Relaxed surfaces of Cu5S3 (R-3m)

Miller indices refer to the conventional cell with roughly a = 3.8 Å, c = 31.1 Å. A slab's termination, or an adsorbate's site, needn't be the most stable one. Unless it was free, the lattice is the bulk crystal's, which may come from another functional.

A (0001) slab (5 Cu and 3 S atoms), relaxed in r2SCAN with the first 2 atoms held:
8
Lattice="3.7928 0 0 -1.8964 3.2847 0 0 0 22.4208" pbc="T T F"
Cu 0 2.19 11.032
S 0 0 11.375
S 0 0 7.085
Cu 1.896 1.095 7.358
Cu 0 0 9.221
Cu 0 0 13.61
Cu 0 2.19 14.796
S 1.896 1.095 14.864

A (0001) slab with H added as an adsorbate (15 Cu, 1 H and 9 S atoms), relaxed in r2SCAN with the first 15 atoms held:
25
Lattice="0 6.5694 0 -5.6893 3.2847 0 0 0 22.4208" pbc="T T F"
S -1.896 1.095 6.306
S -3.793 4.38 6.306
S 0 4.38 6.306
Cu -3.793 2.19 6.375
Cu 0 2.19 6.375
Cu -1.896 5.474 6.375
Cu 0 0 7.561
Cu -1.896 3.285 7.561
Cu -3.793 6.569 7.561
S 0 0 9.795
S -1.896 3.285 9.795
S -3.793 6.569 9.795
Cu -3.793 2.19 10.138
Cu 0 2.19 10.138
Cu -1.896 5.474 10.138
Cu -4.781 3.809 11.798
Cu -2.172 3.251 11.953
Cu -3.959 6.348 11.953
S -0.259 6.42 13.576
Cu -0.249 4.219 13.657
Cu -2.16 7.529 13.657
Cu -3.57 4.508 13.772
S -2.04 3.076 14.12
S -4.045 6.549 14.12
H -5.355 3.478 14.746

A (0001) slab with H added as an adsorbate (15 Cu, 1 H and 9 S atoms), relaxed in r2SCAN with the first 15 atoms held:
25
Lattice="0 6.5694 0 -5.6893 3.2847 0 0 0 22.4208" pbc="T T F"
S -1.896 1.095 6.306
S -3.793 4.38 6.306
S 0 4.38 6.306
Cu -3.793 2.19 6.375
Cu 0 2.19 6.375
Cu -1.896 5.474 6.375
Cu 0 0 7.561
Cu -1.896 3.285 7.561
Cu -3.793 6.569 7.561
S 0 0 9.795
S -1.896 3.285 9.795
S -3.793 6.569 9.795
Cu -3.793 2.19 10.138
Cu 0 2.19 10.138
Cu -1.896 5.474 10.138
H 0 2.19 11.878
Cu 0 0.417 11.983
Cu -1.535 3.076 11.983
Cu -4.154 6.361 11.983
Cu -3.792 4.379 13.976
Cu 0 4.381 13.976
Cu -1.897 7.664 13.976
S -1.906 3.29 14.114
S -3.783 6.575 14.114
S 0 6.558 14.114

A (0001) slab (15 Cu and 9 S atoms), relaxed in r2SCAN with the first 15 atoms held:
24
Lattice="0 6.5694 0 -5.6893 3.2847 0 0 0 22.4208" pbc="T T F"
S -1.896 1.095 6.306
S -3.793 4.38 6.306
S 0 4.38 6.306
Cu -3.793 2.19 6.375
Cu 0 2.19 6.375
Cu -1.896 5.474 6.375
Cu 0 0 7.561
Cu -1.896 3.285 7.561
Cu -3.793 6.569 7.561
S 0 0 9.795
S -1.896 3.285 9.795
S -3.793 6.569 9.795
Cu -3.793 2.19 10.138
Cu 0 2.19 10.138
Cu -1.896 5.474 10.138
Cu -5.657 3.303 11.95
Cu -1.87 3.301 11.95
Cu -3.766 6.584 11.95
Cu -1.853 1.12 13.808
Cu -3.749 4.405 13.807
Cu -5.646 7.69 13.808
S -5.645 3.31 14.085
S -1.852 3.31 14.085
S -3.749 6.595 14.085
